Relaxed structures: Cmcm TiSi2(001) on R3m InGaZnO4(11-20)

6 cells of TiSi2(001) on 3 of InGaZnO4(11-20), with [310] along [1-10-1]; the film is strained by +3.3% and +0.0% in the plane and −1.0% along its normal. The learned potential PET-MAD placed the film on the substrate, for up to three pairs of terminations. DFT then relaxed up to 6 Å on each side of the interface, with the rest of the substrate held and the rest of the film rigid, and the same atoms of each slab alone.

The strained slab of Cmcm TiSi2(001) alone (84 Si and 42 Ti atoms), relaxed in r2SCAN+rVV10:
126
Lattice="1.911 8.5737 0 -17.1989 0 0 0 0 24" pbc="T T F"
Si -8.626 1.099 6.593
Si -0.027 1.099 6.593
Si -10.856 3.957 6.593
Si -2.256 3.957 6.593
Si -13.085 6.815 6.593
Si -4.486 6.815 6.593
Si -13.927 1.488 6.728
Si -5.328 1.487 6.728
Si -16.157 4.345 6.728
Si -7.558 4.346 6.728
Si -9.788 7.203 6.728
Si -1.187 7.204 6.728
Ti -11.264 1.305 6.805
Ti -2.665 1.305 6.805
Ti -13.494 4.163 6.805
Ti -4.894 4.163 6.805
Ti -7.124 7.021 6.805
Ti 1.476 7.021 6.805
Si -12.853 0.018 8.393
Si -4.254 0.019 8.393
Ti -15.527 0.175 8.434
Ti -6.928 0.175 8.434
Si -15.083 2.877 8.393
Si -6.483 2.876 8.393
Ti -9.157 3.033 8.434
Ti -0.558 3.033 8.434
Si -8.713 5.734 8.393
Si -0.113 5.734 8.393
Ti -11.387 5.89 8.434
Ti -2.787 5.891 8.434
Si -9.712 0.237 8.484
Si -1.113 0.236 8.484
Si -11.942 3.094 8.484
Si -3.342 3.095 8.484
Si -14.171 5.952 8.484
Si -5.572 5.952 8.484
Ti -11.291 1.288 10.246
Si -8.472 1.254 10.227
Ti -2.692 1.287 10.246
Si 0.127 1.254 10.227
Si -13.957 1.453 10.214
Si -5.358 1.453 10.214
Ti -13.521 4.145 10.246
Si -10.702 4.112 10.227
Ti -4.921 4.145 10.246
Si -2.102 4.112 10.227
Si -16.187 4.311 10.214
Si -7.587 4.311 10.214
Si -12.931 6.97 10.227
Ti -7.151 7.003 10.246
Si -4.332 6.97 10.227
Ti 1.449 7.003 10.246
Si -9.817 7.169 10.214
Si -1.218 7.169 10.214
Si -12.84 0.018 12
Si -4.241 0.018 12
Ti -15.502 0.197 12.003
Si -9.718 0.236 12.003
Ti -6.902 0.197 12.003
Si -1.119 0.236 12.003
Si -15.07 2.876 12
Si -6.471 2.876 12
Si -11.948 3.094 12.003
Ti -9.132 3.055 12.003
Si -3.349 3.094 12.003
Ti -0.532 3.055 12.003
Si -8.7 5.734 12
Si -0.101 5.734 12
Ti -11.361 5.913 12.003
Ti -2.762 5.913 12.003
Si -14.177 5.951 12.003
Si -5.578 5.951 12.003
Ti -11.302 1.278 13.712
Ti -2.703 1.278 13.712
Si -13.964 1.456 13.74
Si -5.364 1.456 13.74
Ti -13.532 4.136 13.712
Ti -4.932 4.136 13.712
Si -16.193 4.314 13.74
Si -7.594 4.314 13.74
Ti -7.162 6.994 13.712
Ti 1.438 6.994 13.712
Si -9.823 7.172 13.74
Si -1.224 7.172 13.74
Si -8.461 1.269 13.751
Si 0.139 1.269 13.751
Si -10.69 4.127 13.751
Si -2.091 4.127 13.751
Si -12.92 6.985 13.751
Si -4.32 6.985 13.751
Si -12.839 0.032 15.542
Si -4.24 0.032 15.542
Ti -15.515 0.182 15.53
Si -9.719 0.222 15.475
Ti -6.915 0.182 15.53
Si -1.12 0.222 15.475
Si -15.069 2.89 15.542
Si -6.469 2.89 15.542
Ti -9.145 3.04 15.53
Ti -0.545 3.04 15.53
Si -11.949 3.08 15.475
Si -3.349 3.08 15.475
Si -8.698 5.748 15.542
Si -0.099 5.748 15.542
Si -14.178 5.938 15.475
Ti -11.374 5.898 15.53
Si -5.579 5.938 15.475
Ti -2.775 5.898 15.53
Ti -11.266 1.301 17.176
Ti -2.666 1.301 17.176
Si -13.933 1.495 17.211
Si -5.334 1.495 17.211
Ti -13.495 4.159 17.176
Ti -4.896 4.159 17.176
Si -16.163 4.353 17.211
Si -7.563 4.353 17.211
Ti -7.125 7.017 17.176
Ti 1.474 7.017 17.176
Si -9.793 7.21 17.211
Si -1.194 7.21 17.211
Si -8.649 1.079 17.387
Si -0.05 1.079 17.387
Si -10.879 3.937 17.387
Si -2.279 3.937 17.387
Si -13.108 6.795 17.387
Si -4.509 6.795 17.387
